Relaxed point defects in MgZnSeS (P3m1)

Each is one defect in a periodic cell, named by the atoms that it adds and removes. Nearby atoms may have rearranged, and its site needn't be the most stable one. Unless it was free, the lattice is the bulk crystal's, which may come from another functional.

Li in place of one Mg atom (LiMg11S12Se12Zn12, charge +1), relaxed in r2SCAN:
48
Lattice="8.0324 0 -6.5272 -4.0162 6.9562 -6.5272 4.0162 6.9562 6.5272" pbc="T T T"
Li 4.001 6.685 -12.077
Se 5.993 3.572 -9.287
Se 4.045 6.943 -9.207
Zn 4.002 9.316 -9.165
Se 0.051 7.083 -9.055
Se 6.081 10.489 -9.031
Mg 6.058 3.288 -6.777
Mg 4.106 6.847 -6.566
Mg 0.026 6.96 -6.481
Mg 6.028 10.431 -6.401
Mg 1.966 10.484 -6.369
S 4.067 2.303 -5.811
S 6.097 5.598 -5.818
S -1.927 5.75 -5.821
S 2.058 5.792 -5.846
S 3.993 9.201 -5.821
S 8.03 9.194 -5.81
S -0.048 9.281 -5.741
S 5.906 12.704 -5.723
Zn 4.061 2.375 -3.495
Zn 9.714 5.712 -3.455
Zn 6.031 5.835 -3.49
Zn -1.867 5.867 -3.543
Zn 2.07 5.916 -3.533
Zn 8.017 9.321 -3.5
Zn 0.032 9.317 -3.424
Zn 4.012 9.323 -3.448
Zn 5.918 12.744 -3.435
Se 2.07 3.605 -2.773
Se 0.066 7.012 -2.607
Se 4.048 7.003 -2.619
Se 6.022 10.448 -2.606
Se 2.004 10.518 -2.593
Se 5.983 3.575 -2.488
Se 7.962 7.029 -2.548
S 0.052 1.697 -0.302
Mg 2.025 3.335 -0.246
Mg 0.006 6.881 -0.028
Mg 3.951 6.892 -0.028
Mg 2.002 10.419 0.007
Mg 6.044 10.409 -0.012
Mg 7.96 6.916 0.086
S 4.019 9.217 0.667
S 1.966 5.639 0.777
S 5.919 5.852 0.946
Zn 4.035 9.465 2.946
Zn 6.082 5.94 3.306
Se 4.016 7.4 4.288

Li in place of one Mg atom (LiMg11S12Se12Zn12, charge +3), loosely relaxed in r2SCAN:
48
Lattice="8.0324 0 -6.5272 -4.0162 6.9562 -6.5272 4.0162 6.9562 6.5272" pbc="T T T"
Li 3.945 6.912 -11.919
Zn 4.024 9.21 -9.313
Se 5.846 3.56 -9.196
Se 3.968 6.856 -9.201
Se 0.018 6.914 -9.126
Se 6.073 10.41 -9.127
Mg 5.938 3.468 -6.658
Mg 4.022 6.862 -6.571
Mg 7.976 6.944 -6.568
Mg 2.029 10.375 -6.551
Mg -0.058 6.886 -6.531
Mg 6.03 10.441 -6.471
S 8.117 2.245 -6.322
S -2.08 5.804 -5.878
S 4.014 2.276 -5.812
S 1.987 5.743 -5.822
S 6.028 5.724 -5.795
S 0.049 9.209 -5.794
S 4.025 9.184 -5.834
S 8.026 9.237 -5.844
S 5.979 12.729 -5.813
Zn -1.992 5.816 -3.6
Zn 1.933 6.13 -3.596
Zn 7.939 9.261 -3.558
Zn 2.499 12.383 -3.626
Zn 4.143 2.192 -3.534
Zn 9.485 5.539 -3.544
Zn 5.989 5.793 -3.487
Zn 4.018 9.147 -3.488
Zn 0.035 9.232 -3.493
Zn 5.932 12.615 -3.531
Se 6.015 3.474 -2.636
Se 3.975 6.834 -2.56
Se -0.071 6.946 -2.618
Se 7.932 6.998 -2.581
Se 2.024 10.32 -2.599
Se 5.963 10.349 -2.621
Se 2.105 3.4 -2.537
Se 0.936 1.424 -1.689
Mg 4.006 6.947 0.042
Mg 8.028 6.908 0.002
Mg 6.029 10.382 -0.041
Mg 1.972 10.458 -0.008
Mg 2.189 3.577 0.142
S 5.997 5.742 0.737
S 1.972 5.852 0.807
S 4.006 9.262 0.754
Zn 3.769 9.607 2.944

Li in place of one Mg atom (LiMg11S12Se12Zn12, charge +2, atomic moments summing to 0.7 μB), relaxed in r2SCAN:
48
Lattice="8.0324 0 -6.5272 -4.0162 6.9562 -6.5272 4.0162 6.9562 6.5272" pbc="T T T"
Li 3.985 6.847 -11.965
Zn 4.029 9.214 -9.413
Se 5.908 3.537 -9.18
Se 3.997 6.863 -9.2
Se -0.003 6.981 -9.141
Se 6.076 10.416 -9.125
Mg 5.911 3.468 -6.643
Mg 4.015 6.887 -6.573
Mg 7.989 6.94 -6.589
Mg 2.009 10.377 -6.597
Mg -0.069 6.92 -6.539
Mg 6.026 10.448 -6.481
S 8.039 2.222 -6.216
S 3.969 2.28 -5.848
S -2.015 5.746 -5.806
S 6.023 5.743 -5.802
S 1.982 5.783 -5.849
S 0.014 9.248 -5.817
S 4.009 9.214 -5.84
S 8.013 9.232 -5.824
S 5.972 12.73 -5.794
Zn 4.025 2.286 -3.555
Zn 9.517 5.53 -3.601
Zn 1.999 5.944 -3.556
Zn 2.494 12.417 -3.611
Zn -1.926 5.801 -3.531
Zn 5.993 5.823 -3.482
Zn 4.022 9.203 -3.494
Zn 0.047 9.253 -3.515
Zn 7.966 9.294 -3.524
Zn 5.928 12.671 -3.504
Zn -0.062 2.603 -3.409
Se 6.014 3.474 -2.683
Se 2.126 3.605 -2.676
Se 4.012 6.924 -2.576
Se 0.001 6.976 -2.634
Se 7.979 6.993 -2.604
Se 2.024 10.355 -2.572
Se 5.969 10.393 -2.61
Se 0.667 1.115 -1.513
Mg 2.112 3.494 -0.09
Mg 4.001 6.935 0.03
Mg 8.031 6.911 -0.014
Mg 5.966 10.402 -0.012
Mg 2.006 10.407 0.056
S 6.006 5.734 0.733
S 1.967 5.775 0.738
S 4.005 9.21 0.853

Li in place of one Mg atom (LiMg23S24Se24Zn24, charge -1), relaxed in r2SCAN:
96
Lattice="0 0 13.0543 12.0486 6.9562 0 0 13.9125 0" pbc="T T T"
Mg 1.975 3.449 0.01
Mg 6.028 3.48 0.002
Mg -0.001 6.949 0.002
Mg 8.072 6.942 0.011
Mg 6.018 10.436 0.002
Mg 10.072 10.405 0.012
Mg 2 10.475 0.011
Mg 3.975 13.898 0.013
Mg 10.048 17.431 0.013
Li 12.046 20.863 0.032
S -0.001 2.306 0.744
S 4.023 2.322 0.747
S 2.012 5.792 0.745
S 6.024 5.803 0.746
S 10.048 5.801 0.744
S -0.001 9.265 0.748
S 4.01 9.271 0.746
S 8.024 9.278 0.748
S 10.034 12.748 0.745
S 1.997 12.757 0.744
S 6.023 12.758 0.745
S 8.037 16.228 0.746
Zn 0.003 2.304 3.035
Zn 10.053 5.807 3.036
Zn 1.995 12.762 3.035
Zn 4.016 2.32 3.083
Zn 2.01 5.788 3.083
Zn 6.034 5.804 3.083
Zn 0.001 9.278 3.084
Zn 4.008 9.281 3.084
Zn 8.036 9.276 3.083
Zn 10.041 12.745 3.084
Zn 6.017 12.759 3.083
Zn 8.042 16.237 3.084
Se 0.002 0.001 3.939
Se 2.01 3.476 3.929
Se 6.031 3.483 3.924
Se 0.002 6.952 3.924
Se 4.018 6.957 3.926
Se 8.036 6.959 3.93
Se 2.008 10.437 3.93
Se 6.022 10.438 3.924
Se 10.042 10.433 3.928
Se 4.016 13.916 3.929
Se 8.034 13.913 3.926
Se 10.045 17.393 3.929
Mg 0 -0.001 6.519
Mg 2.006 3.475 6.516
Mg 6.024 3.478 6.515
Mg 0 6.956 6.514
Mg 4.016 6.956 6.515
Mg 8.036 6.955 6.516
Mg 2.007 10.437 6.516
Mg 6.024 10.433 6.514
Mg 10.041 10.432 6.514
Mg 4.015 13.913 6.515
Mg 8.033 13.912 6.515
Mg 10.042 17.391 6.515
S 4.019 2.32 7.28
S 2.008 5.798 7.274
S 6.023 5.796 7.275
S 0.001 9.272 7.28
S 4.017 9.273 7.275
S 8.03 9.276 7.279
S 12.047 9.28 7.271
S 2.014 12.751 7.271
S 6.026 12.751 7.274
S 10.041 12.755 7.275
S 8.031 16.23 7.275
S 10.036 19.705 7.272
Zn -0.001 2.263 9.622
Zn 4.014 2.32 9.628
Zn 2.006 5.786 9.621
Zn 6.04 5.802 9.622
Zn 0.005 9.282 9.628
Zn 4.008 9.284 9.622
Zn 8.039 9.274 9.627
Zn 10.044 12.743 9.622
Zn 1.964 12.787 9.623
Zn 6.015 12.757 9.621
Zn 8.044 16.242 9.622
Zn 10.093 19.736 9.624
Se 0.003 0.001 10.497
Se 2.004 3.475 10.457
Se 6.03 3.482 10.459
Se 0.002 6.954 10.458
Se 4.019 6.957 10.451
Se 8.042 6.955 10.457
Se 2.011 10.443 10.458
Se 6.024 10.436 10.458
Se 10.048 10.432 10.458
Se 4.015 13.913 10.458
Se 8.034 13.914 10.452
Se 10.045 17.396 10.459
Mg 4.015 6.955 13.048
Mg 8.031 13.911 13.048

One S vacancy (Mg12S11Se12Zn12, charge +2), relaxed in r2SCAN:
47
Lattice="8.0324 0 -6.5272 -4.0162 6.9562 -6.5272 4.0162 6.9562 6.5272" pbc="T T T"
Zn 4.027 9.288 -9.25
Se 6.023 3.477 -9.166
Se -0.008 6.945 -9.135
Se 4.034 6.911 -9.122
Se 6.075 10.477 -9.108
Mg 5.545 3.742 -6.739
Mg 0.03 6.93 -6.566
Mg 4.012 6.962 -6.496
Mg 2.011 10.425 -6.491
Mg 6.013 10.426 -6.486
S 3.977 2.276 -5.773
S -1.967 5.78 -5.771
S 2.027 5.769 -5.799
S 6.042 5.823 -5.753
S 0.009 9.232 -5.756
S 4.012 9.271 -5.783
S 8.039 9.296 -5.807
S 5.98 12.755 -5.749
Zn 2.022 5.831 -3.477
Zn 8.015 9.271 -3.487
Zn 4.01 2.27 -3.444
Zn -1.951 5.815 -3.441
Zn 6.019 5.833 -3.41
Zn 0.04 9.271 -3.415
Zn 4.027 9.281 -3.42
Zn 6.002 12.738 -3.407
Se 2.011 3.486 -2.645
Se 5.975 3.496 -2.588
Se 0.022 6.964 -2.611
Se 4.008 6.962 -2.597
Se 8.025 6.974 -2.612
Se 2.02 10.445 -2.596
Se 6.041 10.428 -2.598
Mg 2.474 3.748 -0.214
Mg -0.002 13.36 -0.216
Mg 7.995 6.93 -0.045
Mg -0.005 6.987 -0.042
Mg 4.014 6.995 -0.008
Mg 2.045 10.403 -0.009
Mg 5.977 10.408 -0.01
S 5.993 5.787 0.726
S 1.989 5.836 0.761
S 4.012 9.267 0.79
Zn 6.05 5.777 3.047
Zn 1.978 5.839 3.091
Zn 4.021 9.278 3.106
Se 4.028 6.958 3.886

One S vacancy (Mg12S11Se12Zn12, charge -2), relaxed in r2SCAN:
47
Lattice="8.0324 0 -6.5272 -4.0162 6.9562 -6.5272 4.0162 6.9562 6.5272" pbc="T T T"
Zn 2.108 5.889 -9.987
Se 4.042 7.148 -9.214
Se 0.016 6.965 -9.124
Se 5.955 10.397 -9.095
Se 6.074 3.467 -8.979
Mg 4.022 7.001 -6.632
Mg 2.069 3.463 -6.502
Mg 8.022 6.88 -6.488
Mg -0.083 6.97 -6.51
Mg 6.075 10.505 -6.52
Mg 1.955 10.432 -6.416
Mg 6.399 3.311 -6.196
S 4.118 2.322 -5.764
S 2.003 5.826 -5.836
S 5.972 5.768 -5.782
S 4.045 9.314 -5.754
S 6.177 12.857 -5.818
S -2.001 5.698 -5.721
S 8.049 9.231 -5.736
S -0.043 9.26 -5.699
Zn 7.832 2.753 -3.985
Zn 2 5.808 -3.484
Zn 3.997 2.365 -3.407
Zn -2.058 5.784 -3.37
Zn 5.975 5.777 -3.43
Zn -0.056 9.284 -3.371
Zn 4.034 9.301 -3.414
Zn 8.099 9.289 -3.367
Se 1.96 3.5 -2.662
Se 0.001 6.95 -2.564
Se 8.036 6.924 -2.629
Se 3.986 6.99 -2.59
Se 2.006 10.454 -2.594
Se 6.06 10.482 -2.596
Se 5.865 3.562 -2.411
Mg 0.237 0.33 -0.085
Mg 1.666 2.989 0
Mg 3.956 6.821 0.018
Mg 8.122 6.962 -0.021
Mg 2.026 10.383 0
S 1.941 5.547 0.649
S 6.079 5.826 0.743
S 4.039 9.196 0.705
Zn 1.993 5.679 2.988
Zn 6.032 5.836 3.083
Zn 3.995 9.251 3.071
Se 3.959 6.896 3.806

One S vacancy (Mg12S11Se12Zn12, charge -1, atomic moments summing to 0.3 μB), relaxed in r2SCAN:
47
Lattice="8.0324 0 -6.5272 -4.0162 6.9562 -6.5272 4.0162 6.9562 6.5272" pbc="T T T"
Se 4.017 7.111 -9.256
Se 5.937 10.378 -9.19
Se 0.007 6.955 -9.115
Se 6.064 3.466 -8.963
Mg 4.012 6.995 -6.64
Mg 6.045 10.484 -6.581
Mg 2.037 3.465 -6.518
Mg -0.021 6.939 -6.508
Mg 8.043 6.93 -6.496
Mg 6.243 3.388 -6.222
S 4.056 2.308 -5.751
S 2.031 5.801 -5.785
S 5.994 5.811 -5.792
S -0.015 9.258 -5.763
S 4.03 9.305 -5.789
S 6.137 12.834 -5.825
S -1.979 5.723 -5.716
S 8.034 9.273 -5.75
Zn 7.918 2.521 -4.061
Zn 6.068 12.8 -3.469
Zn 3.99 2.345 -3.395
Zn -2.027 5.786 -3.363
Zn 2.005 5.788 -3.424
Zn 5.987 5.806 -3.441
Zn -0.025 9.288 -3.427
Zn 4.026 9.304 -3.445
Zn 8.08 9.301 -3.383
Se 1.969 3.477 -2.562
Se 5.99 3.505 -2.578
Se 8.032 6.949 -2.615
Se 0.006 6.967 -2.57
Se 4 6.988 -2.588
Se 2.003 10.444 -2.597
Se 6.042 10.469 -2.598
Mg 0.186 0.229 0.034
Mg 5.997 3.479 -0.005
Mg 3.968 6.869 0.014
Mg 8.074 6.951 -0.011
Mg 2.021 10.399 -0.005
Mg 1.747 3.144 0.101
S 1.962 5.625 0.716
S 6.043 5.803 0.754
S 4.027 9.219 0.751
Zn 2.014 5.739 3.064
Zn 6.019 5.822 3.102
Zn 4.004 9.262 3.105
Se 3.989 6.933 3.918

One Se vacancy (Mg12S12Se11Zn12, charge +2), relaxed in r2SCAN:
47
Lattice="8.0324 0 -6.5272 -4.0162 6.9562 -6.5272 4.0162 6.9562 6.5272" pbc="T T T"
Mg 4.012 6.951 -13.015
Se 6.028 3.428 -9.127
Se -0.043 6.985 -9.126
Se 6.074 10.464 -9.129
Mg 6.005 3.469 -6.55
Mg -0.002 6.966 -6.552
Mg 6.031 10.42 -6.554
Mg 1.996 3.46 -6.488
Mg 8.042 6.958 -6.487
Mg 1.994 10.446 -6.494
S 4.018 2.311 -5.805
S 8.03 2.325 -5.78
S -2.003 5.783 -5.781
S 1.95 5.772 -5.759
S 6.058 5.762 -5.767
S -0.01 9.266 -5.81
S 4.018 9.327 -5.763
S 8.027 9.284 -5.802
S 6.003 12.747 -5.788
Mg 4.007 6.955 -5.534
Zn 8.047 2.894 -3.599
Zn -1.513 5.507 -3.599
Zn 5.523 12.477 -3.604
Zn 4.019 2.323 -3.502
Zn 0.01 9.286 -3.509
Zn 8.035 9.274 -3.499
Zn 1.934 5.744 -3.407
Zn 6.097 5.776 -3.415
Zn 4.009 9.368 -3.411
Se 4.01 6.965 -2.714
Se 2.013 3.447 -2.617
Se 5.999 3.469 -2.568
Se -0.002 7.003 -2.562
Se 8.055 6.974 -2.621
Se 6.06 10.426 -2.561
Se 1.984 10.452 -2.618
Mg 2.018 3.481 -0.038
Mg 4.008 6.951 -0.05
Mg 8.008 6.963 -0.043
Mg 2.005 10.412 -0.038
S 2.02 5.788 0.734
S 6.01 5.813 0.734
S 3.998 9.253 0.735
Zn 2.044 5.844 3.068
Zn 5.971 5.811 3.066
Zn 4.04 9.227 3.067
Se 4.018 6.96 3.978

One Se vacancy (Mg12S12Se11Zn12, charge -2), relaxed in r2SCAN:
47
Lattice="8.0324 0 -6.5272 -4.0162 6.9562 -6.5272 4.0162 6.9562 6.5272" pbc="T T T"
Zn 5.6 5.655 -10.063
Zn 3.175 5.883 -9.992
Zn 3.78 8.701 -9.305
Se 0.129 6.949 -9.184
Se 6.074 3.367 -9.054
Se 5.949 10.383 -9.082
Mg 3.931 7.173 -6.948
Mg 2.025 3.526 -6.565
Mg 0.036 6.985 -6.633
Mg 7.962 6.951 -6.602
Mg 6.067 10.501 -6.502
Mg 6.067 3.447 -6.43
S -1.939 5.776 -5.901
S 5.883 5.871 -5.895
S 2.069 5.872 -5.841
S -0.013 9.295 -5.781
S 4.025 9.361 -5.752
S 3.989 2.336 -5.749
S 8.051 9.251 -5.747
S 6.119 12.807 -5.724
S 8.011 2.237 -5.573
Zn 1.909 5.867 -3.476
Zn 5.897 5.872 -3.517
Zn 3.98 2.315 -3.367
Zn 8.051 9.236 -3.359
Zn -0.083 9.254 -3.417
Zn 4.067 9.372 -3.417
Se -0.209 6.902 -2.671
Se 1.957 3.528 -2.574
Se 5.932 3.595 -2.618
Se 7.982 6.903 -2.58
Se 3.925 7.043 -2.591
Se 1.979 10.428 -2.622
Se 6.097 10.53 -2.608
Mg 0.052 0.027 -0.05
Mg 6.009 3.519 -0.042
Mg 3.996 6.948 0.003
Mg 2.01 10.417 -0.041
Mg 1.91 3.419 0.065
Mg 8.084 6.958 0.062
S 1.949 5.789 0.732
S 4.031 9.282 0.737
S 6.025 5.826 0.76
Zn 1.954 5.716 3.101
Zn 6.115 5.841 3.134
Zn 4.028 9.239 3.095
Se 4.015 6.902 3.882

One Se vacancy (Mg12S12Se11Zn12, charge -1, atomic moments summing to 0.5 μB), relaxed in r2SCAN:
47
Lattice="8.0324 0 -6.5272 -4.0162 6.9562 -6.5272 4.0162 6.9562 6.5272" pbc="T T T"
Zn 5.584 5.767 -9.949
Zn 2.937 6.057 -9.867
Zn 3.869 8.918 -9.709
Se 6.035 3.429 -9.068
Se 0.183 6.93 -9.146
Se 5.961 10.36 -9.088
Mg 3.96 7.056 -6.863
Mg -0.012 6.963 -6.579
Mg 7.988 6.951 -6.586
Mg 6.024 3.452 -6.459
Mg 6.062 10.489 -6.478
S 5.918 5.847 -5.875
S -2.013 5.792 -5.793
S 2.043 5.843 -5.845
S -0.011 9.282 -5.77
S 4.021 9.294 -5.811
S 3.981 2.317 -5.747
S 8.044 9.248 -5.745
S 6.131 12.803 -5.679
S 8.011 2.259 -5.632
Zn 1.926 5.833 -3.483
Zn 5.937 5.842 -3.497
Zn 3.973 2.286 -3.378
Zn -0.043 9.241 -3.413
Zn 8.039 9.24 -3.368
Zn 4.054 9.345 -3.448
Se -0.189 6.897 -2.652
Se 1.965 3.504 -2.577
Se 5.962 3.531 -2.614
Se 7.999 6.903 -2.574
Se 3.946 7.016 -2.602
Se 1.993 10.436 -2.61
Se 6.087 10.544 -2.636
Mg 6.028 10.453 -0.057
Mg 1.951 3.441 0.042
Mg 6.008 3.5 -0.027
Mg 4.006 6.954 0.005
Mg 2 10.432 -0.01
Mg 8.095 6.943 0.064
S 1.967 5.786 0.739
S 4.022 9.285 0.746
S 6.039 5.812 0.755
Zn 1.969 5.725 3.096
Zn 6.152 5.832 3.115
Zn 4.005 9.258 3.098
Se 4.04 6.903 3.875
Mg 4.045 6.972 6.45

One Se vacancy (Mg12S12Se11Zn12, charge -3, atomic moments summing to 0.4 μB), loosely relaxed in r2SCAN:
47
Lattice="8.0324 0 -6.5272 -4.0162 6.9562 -6.5272 4.0162 6.9562 6.5272" pbc="T T T"
Zn 2.91 6.128 -10.032
Zn 5.381 5.807 -9.801
Zn 3.665 8.501 -9.277
Se 0.102 6.948 -9.171
Se 6.053 3.392 -9.079
Se 5.918 10.35 -9.149
Mg 4.092 7.102 -6.971
Mg 2.038 3.538 -6.576
Mg 0.02 6.956 -6.596
Mg 6.029 10.441 -6.583
Mg 6.072 3.425 -6.476
S 2.109 5.879 -5.855
S 6.06 12.748 -5.875
S 3.99 2.32 -5.757
S -1.971 5.807 -5.793
S 5.968 5.815 -5.832
S 0.002 9.285 -5.777
S 8.042 9.255 -5.767
S 8.028 2.254 -5.681
S 4.034 9.311 -5.716
Zn 5.951 5.837 -3.484
Zn 1.962 5.883 -3.491
Zn 4.005 2.318 -3.371
Zn -0.079 9.246 -3.4
Zn 8.033 9.276 -3.382
Zn 4.082 9.402 -3.388
Se -0.13 6.899 -2.664
Se 1.983 3.527 -2.597
Se 5.954 3.573 -2.594
Se 8.011 6.932 -2.61
Se 3.977 7.051 -2.592
Se 1.976 10.439 -2.587
Se 6.1 10.573 -2.614
Mg -0.039 6.945 -0.084
Mg 0.038 0.009 -0.037
Mg 1.937 3.426 0.036
Mg 6.041 3.472 -0.033
Mg 8.066 6.95 0.006
Mg 4.01 6.955 -0.002
Mg 2.003 10.472 0.008
S 1.981 5.792 0.738
S 4.038 9.295 0.737
S 6.03 5.804 0.754
Zn 1.994 5.698 3.119
Zn 6.106 5.832 3.135
Zn 4.019 9.265 3.107
Se 4.031 6.922 3.878

One Mg vacancy (Mg11S12Se12Zn12, charge -2), relaxed in r2SCAN:
47
Lattice="8.0324 0 -6.5272 -4.0162 6.9562 -6.5272 4.0162 6.9562 6.5272" pbc="T T T"
Se 6.036 3.489 -9.12
Se 0.006 6.95 -9.12
Se 4.017 6.958 -9.116
Se 6.023 10.443 -9.119
Mg 4.013 6.948 -6.556
Mg 6.08 3.421 -6.508
Mg -0.073 6.925 -6.509
Mg 8.027 6.938 -6.521
Mg 2.018 10.43 -6.524
Mg 6.034 10.499 -6.508
S 4.002 2.319 -5.767
S 8.028 2.28 -5.802
S -2.034 5.809 -5.798
S 2.002 5.805 -5.768
S 6.01 5.78 -5.771
S 0.01 9.275 -5.77
S 4.027 9.26 -5.771
S 8.03 9.255 -5.77
S 6.044 12.755 -5.799
Zn 8.064 2.309 -3.543
Zn -2.021 5.796 -3.539
Zn 6.029 12.772 -3.54
Zn 4.021 2.313 -3.415
Zn 2.003 5.794 -3.42
Zn 6.045 5.79 -3.423
Zn -0.001 9.29 -3.419
Zn 4.017 9.291 -3.424
Zn 8.056 9.274 -3.419
Se 2 3.476 -2.601
Se 6.044 3.47 -2.589
Se 8.051 6.946 -2.6
Se -0.005 6.957 -2.586
Se 4.024 6.957 -2.586
Se 6.033 10.441 -2.59
Se 2.014 10.455 -2.602
Mg 1.946 3.418 0.021
Mg 8.104 6.924 0.022
Mg 4.011 6.951 0.023
Mg 6.014 10.436 0.004
Mg 1.991 10.508 0.021
S 2.007 5.774 0.734
S 6.032 5.799 0.727
S 3.999 9.276 0.736
Zn 2.108 5.834 3.099
Zn 5.96 5.865 3.09
Zn 4.003 9.187 3.102
Se 4.025 6.959 4

One Mg vacancy (Mg11S12Se12Zn12, charge -1, atomic moments summing to 0.7 μB), relaxed in r2SCAN:
47
Lattice="8.0324 0 -6.5272 -4.0162 6.9562 -6.5272 4.0162 6.9562 6.5272" pbc="T T T"
Se 6.034 3.483 -9.123
Se 0.013 6.952 -9.126
Se 4.012 6.962 -9.111
Se 6.013 10.424 -9.13
Mg 6.074 3.435 -6.508
Mg 2.001 3.482 -6.519
Mg 8.029 6.936 -6.52
Mg -0.067 6.95 -6.52
Mg 4.009 6.954 -6.532
Mg 2.024 10.436 -6.522
Mg 6.046 10.493 -6.507
S 4.008 2.328 -5.765
S 8.031 2.277 -5.811
S -2.033 5.799 -5.795
S 1.986 5.809 -5.77
S 6.014 5.785 -5.769
S 0.013 9.285 -5.768
S 4.035 9.275 -5.771
S 8.03 9.251 -5.769
S 6.082 12.768 -5.79
Zn 8.02 2.299 -3.549
Zn -2.045 5.784 -3.525
Zn 6.025 12.752 -3.534
Zn 4.012 2.316 -3.422
Zn 1.995 5.79 -3.43
Zn 6.037 5.787 -3.427
Zn 0.001 9.284 -3.427
Zn 4.019 9.29 -3.43
Zn 8.049 9.273 -3.422
Se 2.004 3.48 -2.594
Se 6.036 3.472 -2.586
Se -0.019 6.955 -2.601
Se 4.018 6.959 -2.593
Se 8.048 6.951 -2.59
Se 2.013 10.449 -2.597
Se 6.032 10.441 -2.588
Mg 1.96 3.428 0.019
Mg 8.122 6.948 0.026
Mg 4.029 6.955 0.011
Mg 1.988 10.479 0.018
S 6.055 5.808 0.732
S 4.003 9.275 0.746
S 2.022 5.782 0.754
Zn 2.056 5.802 3.108
Zn 5.98 5.839 3.081
Zn 4.011 9.211 3.101
Se 4.034 6.952 3.982

One Zn vacancy (Mg12S12Se12Zn11, charge -2), relaxed in r2SCAN:
47
Lattice="8.0324 0 -6.5272 -4.0162 6.9562 -6.5272 4.0162 6.9562 6.5272" pbc="T T T"
Zn 5.933 5.834 -9.923
Se 6.015 3.481 -9.128
Se 0.006 6.971 -9.121
Se 4.013 7.031 -9.147
Se 5.971 10.406 -9.143
Mg 4.009 6.947 -6.624
Mg 6.022 10.434 -6.621
Mg 8.018 0.056 -6.505
Mg 6.07 3.45 -6.502
Mg 2.003 3.481 -6.527
Mg 8.012 6.93 -6.524
Mg -0.022 6.974 -6.525
S 4 2.319 -5.78
S 8.023 2.314 -5.842
S -2.018 5.788 -5.773
S 1.994 5.804 -5.771
S 5.993 5.798 -5.764
S 0.008 9.288 -5.762
S 4.009 9.271 -5.79
S 8.019 9.261 -5.77
S 6.022 12.729 -5.764
Zn 4.023 9.284 -3.469
Zn 4.088 2.391 -3.404
Zn 6.012 5.711 -3.395
Zn 2 5.821 -3.419
Zn -0.065 9.344 -3.391
Zn 8.03 9.269 -3.417
Zn 6.109 12.795 -3.396
Se 6.084 3.449 -2.623
Se 2.014 3.497 -2.601
Se -0.013 6.967 -2.593
Se 4.018 6.979 -2.591
Se 8.037 6.95 -2.594
Se 2.028 10.434 -2.589
Se 6.015 10.434 -2.59
Mg 6.011 3.474 -0.099
Mg 1.951 3.44 0.028
Mg 4.013 6.945 0.002
Mg 8.049 6.953 0.001
Mg 1.992 10.433 0.002
S 2.007 5.797 0.751
S 6.03 5.79 0.754
S 4.007 9.271 0.763
Zn 2.027 5.706 3.127
Zn 6.04 5.804 3.105
Zn 4.019 9.28 3.132
Se 4.022 6.951 3.924

One Zn vacancy (Mg12S12Se12Zn11, charge -1, atomic moments summing to 0.7 μB), relaxed in r2SCAN:
47
Lattice="8.0324 0 -6.5272 -4.0162 6.9562 -6.5272 4.0162 6.9562 6.5272" pbc="T T T"
Se 6.022 3.48 -9.126
Se 0.016 6.968 -9.122
Se 4.033 7.041 -9.143
Se 6.03 10.43 -9.103
Mg 4.016 6.945 -6.601
Mg 8.03 0.067 -6.492
Mg 6.083 3.448 -6.504
Mg 2.007 3.484 -6.527
Mg 8.015 6.933 -6.527
Mg -0.012 6.961 -6.52
Mg 6.007 10.426 -6.525
S 4.01 2.323 -5.781
S 8.032 2.32 -5.793
S -2.015 5.79 -5.776
S 2.002 5.802 -5.768
S 6.003 5.796 -5.776
S 0.003 9.286 -5.79
S 3.994 9.265 -5.772
S 8.021 9.26 -5.765
S 6.026 12.744 -5.773
Zn -0.039 9.271 -3.456
Zn 4.09 2.359 -3.429
Zn 5.997 5.75 -3.423
Zn -2.093 5.815 -3.412
Zn 2.003 5.796 -3.421
Zn 3.99 9.279 -3.448
Zn 8.027 9.279 -3.416
Zn 6.097 12.804 -3.423
Se 2.03 3.466 -2.608
Se 6.089 3.48 -2.621
Se -0.014 6.95 -2.6
Se 4.008 6.973 -2.588
Se 8.02 6.958 -2.595
Se 1.985 10.448 -2.586
Se 6.004 10.457 -2.6
Mg 6.02 3.485 -0.079
Mg 1.946 3.437 0.009
Mg 4.014 6.944 0.002
Mg 8.045 6.961 0
Mg 1.995 10.434 0.017
S 2.004 5.788 0.75
S 6.032 5.796 0.757
S 4.012 9.268 0.756
Zn 1.978 5.758 3.095
Zn 6.034 5.812 3.095
Zn 4.01 9.268 3.112
Se 4.01 6.931 3.931

One interstitial S atom (Mg12S13Se12Zn12, charge -2), loosely relaxed in r2SCAN:
49
Lattice="8.0324 0 -6.5272 -4.0162 6.9562 -6.5272 4.0162 6.9562 6.5272" pbc="T T T"
Zn 4.074 9.179 -9.941
Zn 6.051 6.12 -9.715
Se 3.618 6.807 -9.397
Se 6.024 10.644 -9.353
Se -0.092 6.879 -9.096
Se 6.049 3.632 -9.039
S 6.014 7.895 -7.904
Mg 4.201 6.965 -6.694
Mg 7.869 7.034 -6.673
Mg 5.982 10.057 -6.742
Mg 6.031 3.398 -6.464
Mg 0.07 6.911 -6.457
Mg 1.968 10.41 -6.461
Mg 7.962 13.786 -6.414
S 5.908 12.483 -5.963
S 2.181 5.748 -5.926
S 8.042 2.239 -5.795
S -0.046 9.264 -5.787
S 4.032 2.195 -5.724
S -1.975 5.854 -5.669
S 8.116 9.329 -5.653
S 6.059 5.614 -5.592
S 3.882 9.238 -5.648
Zn 5.759 12.572 -3.654
Zn 2.33 5.716 -3.615
Zn 4.06 2.243 -3.364
Zn 0 2.413 -3.37
Zn -0.029 9.222 -3.406
Zn 3.94 9.236 -3.365
Zn 8.059 9.399 -3.366
Zn 6.135 5.728 -3.331
Se 0.431 6.862 -2.827
Se 2.087 3.468 -2.591
Se 8.052 7.052 -2.561
Se 5.951 10.374 -2.559
Se 6.074 3.405 -2.509
Se 4.156 6.929 -2.533
Se 1.952 10.453 -2.5
Mg 1.973 3.512 0.026
Mg 7.99 6.847 -0.008
Mg 3.957 6.983 0.019
Mg 6.08 10.374 0.007
Mg 2.022 10.507 0.106
S 1.908 5.883 0.652
S 5.937 5.784 0.806
S 4.037 9.301 0.802
Zn 1.977 5.957 2.979
Zn 5.904 5.808 3.16
Se 3.956 7.041 3.984
